Relaxed structures: F-43m CdTe(110) on Pnma PbBi2S4(001)

3 cells of CdTe(110) on 2 of PbBi2S4(001), with [1-1-2] along [010]; the film is strained by +4.0% and +2.1% in the plane and −2.6% along its normal. The learned potential PET-MAD placed the film on the substrate, for up to three pairs of terminations. DFT then relaxed up to 6 Å on each side of the interface, with the rest of the substrate held and the rest of the film rigid, and the same atoms of each slab alone.

The interface (32 Bi, 30 Cd, 16 Pb, 64 S and 30 Te atoms), relaxed in r2SCAN+rVV10:
172
Lattice="8.1635 0 0 0 11.7526 0 0 0 64" pbc="T T F"
S 1.02 11.451 6.788
S 5.102 11.451 6.788
S 3.063 3.12 7.04
S 7.144 3.12 7.04
Pb 1.024 8.902 7.992
Pb 5.105 8.902 7.992
Bi 3.062 0.795 8.188
Bi 7.144 0.795 8.188
Bi 1.026 4.331 8.549
Bi 5.108 4.331 8.549
S 3.059 6.433 8.501
S 7.141 6.433 8.501
S 3.061 9.724 9.748
S 7.143 9.724 9.748
S 1.018 1.959 10.12
S 5.1 1.959 10.12
Bi 3.064 6.978 11.16
Bi 7.146 6.978 11.16
S 1.022 5.214 11.264
S 5.104 5.214 11.264
Bi 1.02 10.943 11.579
Bi 5.102 10.943 11.579
Pb 3.061 2.912 12.126
Pb 7.143 2.912 12.126
S 1.02 8.674 12.819
S 5.102 8.674 12.819
S 3.061 0.205 13.011
S 7.143 0.205 13.011
S 3.061 6.081 14.078
S 7.143 6.081 14.078
S 1.02 2.798 14.269
S 5.102 2.798 14.269
Pb 3.061 8.789 14.962
Pb 7.143 8.789 14.962
Bi 1.02 5.085 15.596
Bi 5.102 5.085 15.596
Bi 3.061 1.201 15.76
Bi 7.143 1.201 15.76
S 1.02 11.126 15.848
S 5.102 11.126 15.848
S 1.02 7.811 16.997
S 5.102 7.811 16.997
S 3.061 3.942 17.355
S 7.143 3.942 17.355
S 3.061 0.627 18.503
S 7.143 0.627 18.503
Bi 1.02 10.552 18.592
Bi 5.102 10.552 18.592
Bi 3.061 6.668 18.756
Bi 7.143 6.668 18.756
Pb 1.02 2.964 19.389
Pb 5.102 2.964 19.389
S 3.061 8.954 20.082
S 7.143 8.954 20.082
S 1.02 5.671 20.274
S 5.102 5.671 20.274
S 1.02 11.547 21.341
S 5.102 11.547 21.341
S 3.061 3.078 21.532
S 7.143 3.078 21.532
Pb 1.02 8.84 22.225
Pb 5.102 8.84 22.225
Bi 3.061 0.791 22.859
Bi 7.143 0.791 22.859
Bi 1.02 4.675 23.023
Bi 5.102 4.675 23.023
S 3.061 6.503 23.111
S 7.143 6.503 23.111
S 3.061 9.818 24.259
S 7.143 9.818 24.259
S 1.02 1.934 24.618
S 5.102 1.934 24.618
S 1.02 5.25 25.766
S 5.102 5.25 25.766
Bi 3.061 7.077 25.855
Bi 7.143 7.077 25.855
Bi 1.02 10.961 26.019
Bi 5.102 10.961 26.019
Pb 3.061 2.912 26.652
Pb 7.143 2.912 26.652
S 1.02 8.674 27.345
S 5.102 8.674 27.345
S 3.061 0.205 27.537
S 7.143 0.205 27.537
S 3.061 6.081 28.604
S 7.143 6.081 28.604
S 1.02 2.798 28.795
S 5.102 2.798 28.795
Pb 3.061 8.789 29.488
Pb 7.143 8.789 29.488
Bi 1.03 5.114 30.032
Bi 5.053 5.02 30.134
Bi 7.127 1.161 30.295
S 1.049 11.113 30.251
Bi 3.072 1.169 30.408
S 5.067 11.118 30.416
S 1.012 7.837 31.404
S 4.957 7.902 31.612
S 7.083 3.713 31.757
S 3.209 3.927 31.932
Bi 0.956 10.258 32.871
Bi 7.148 6.644 33.034
S 7.19 0.543 33.079
S 2.974 0.567 33.099
Bi 5.131 10.206 33.119
Pb 0.987 2.628 33.613
Pb 5.202 2.918 33.624
Bi 3.318 6.626 34.331
S 0.931 5.474 34.423
S 7.182 8.789 34.429
S 2.93 9.24 34.546
S 5.714 5.321 35.035
Cd 7.894 5.506 36.703
Te 5.662 10.804 36.737
Te 0.224 2.688 36.817
Te 2.68 6.808 37.223
Cd 3.175 9.603 37.151
Cd 5.933 1.642 37.517
Te 7.054 6.858 39.027
Cd 6.984 9.756 38.988
Cd 1.597 1.828 39.117
Cd 4.455 5.855 39.135
Te 1.514 10.745 39.105
Te 4.205 2.996 39.168
Cd 5.68 1.885 41.331
Te 0.191 2.918 41.329
Cd 0.238 5.802 41.331
Te 2.912 6.836 41.329
Cd 2.959 9.72 41.331
Te 5.633 10.753 41.329
Cd 1.598 1.885 43.579
Te 4.272 2.918 43.578
Cd 4.32 5.802 43.579
Te 6.994 6.836 43.578
Cd 7.041 9.72 43.579
Te 1.551 10.753 43.578
Cd 5.68 1.885 45.828
Te 0.191 2.918 45.826
Cd 0.238 5.802 45.828
Te 2.912 6.836 45.826
Cd 2.959 9.72 45.828
Te 5.633 10.753 45.826
Cd 1.598 1.885 48.077
Te 4.272 2.918 48.075
Cd 4.32 5.802 48.077
Te 6.994 6.836 48.075
Cd 7.041 9.72 48.077
Te 1.551 10.753 48.075
Cd 5.68 1.885 50.325
Te 0.191 2.918 50.323
Cd 0.238 5.802 50.325
Te 2.912 6.836 50.323
Cd 2.959 9.72 50.325
Te 5.633 10.753 50.323
Cd 1.598 1.885 52.574
Te 4.272 2.918 52.572
Cd 4.32 5.802 52.574
Te 6.994 6.836 52.572
Cd 7.041 9.72 52.574
Te 1.551 10.753 52.572
Te 0.164 2.939 54.805
Te 2.885 6.857 54.805
Te 5.607 10.774 54.805
Cd 5.656 1.908 54.888
Cd 0.214 5.825 54.888
Cd 2.935 9.743 54.888
Cd 1.988 1.591 56.45
Cd 4.709 5.508 56.45
Cd 7.43 9.426 56.45
Te 4.379 2.837 57.215
Te 7.1 6.754 57.215
Te 1.657 10.672 57.215

The strained slab of F-43m CdTe(110) alone (30 Cd and 30 Te atoms), relaxed in r2SCAN+rVV10:
60
Lattice="8.1635 0 0 0 11.7526 0 0 0 33.6" pbc="T T F"
Te 0.283 2.835 6.541
Te 3.005 6.753 6.542
Te 5.727 10.671 6.539
Cd 6.059 1.588 7.306
Cd 0.618 5.505 7.307
Cd 3.339 9.422 7.308
Cd 1.569 1.902 8.864
Cd 4.29 5.818 8.863
Cd 7.012 9.738 8.863
Te 4.24 2.934 8.951
Te 6.96 6.853 8.95
Te 1.518 10.77 8.95
Cd 5.673 1.88 11.177
Te 0.184 2.914 11.175
Cd 0.231 5.798 11.177
Te 2.905 6.831 11.175
Cd 2.952 9.715 11.177
Te 5.626 10.749 11.175
Cd 1.592 1.88 13.425
Te 4.266 2.914 13.424
Cd 4.313 5.798 13.425
Te 6.987 6.831 13.424
Cd 7.034 9.715 13.425
Te 1.545 10.749 13.424
Cd 5.673 1.88 15.674
Te 0.184 2.914 15.672
Cd 0.231 5.798 15.674
Te 2.905 6.831 15.672
Cd 2.952 9.715 15.674
Te 5.626 10.749 15.672
Cd 1.592 1.88 17.922
Te 4.266 2.914 17.921
Cd 4.313 5.798 17.922
Te 6.987 6.831 17.921
Cd 7.034 9.715 17.922
Te 1.545 10.749 17.921
Cd 5.673 1.88 20.171
Te 0.184 2.914 20.169
Cd 0.231 5.798 20.171
Te 2.905 6.831 20.169
Cd 2.952 9.715 20.171
Te 5.626 10.749 20.169
Cd 1.592 1.88 22.419
Te 4.266 2.914 22.418
Cd 4.313 5.798 22.419
Te 6.987 6.831 22.418
Cd 7.034 9.715 22.419
Te 1.545 10.749 22.418
Cd 5.65 1.903 24.734
Te 0.158 2.934 24.651
Cd 0.207 5.821 24.734
Te 2.879 6.852 24.651
Cd 2.929 9.738 24.734
Te 5.6 10.77 24.651
Cd 1.981 1.586 26.296
Cd 4.702 5.504 26.296
Cd 7.424 9.421 26.296
Te 4.372 2.832 27.061
Te 7.093 6.75 27.061
Te 1.651 10.667 27.061
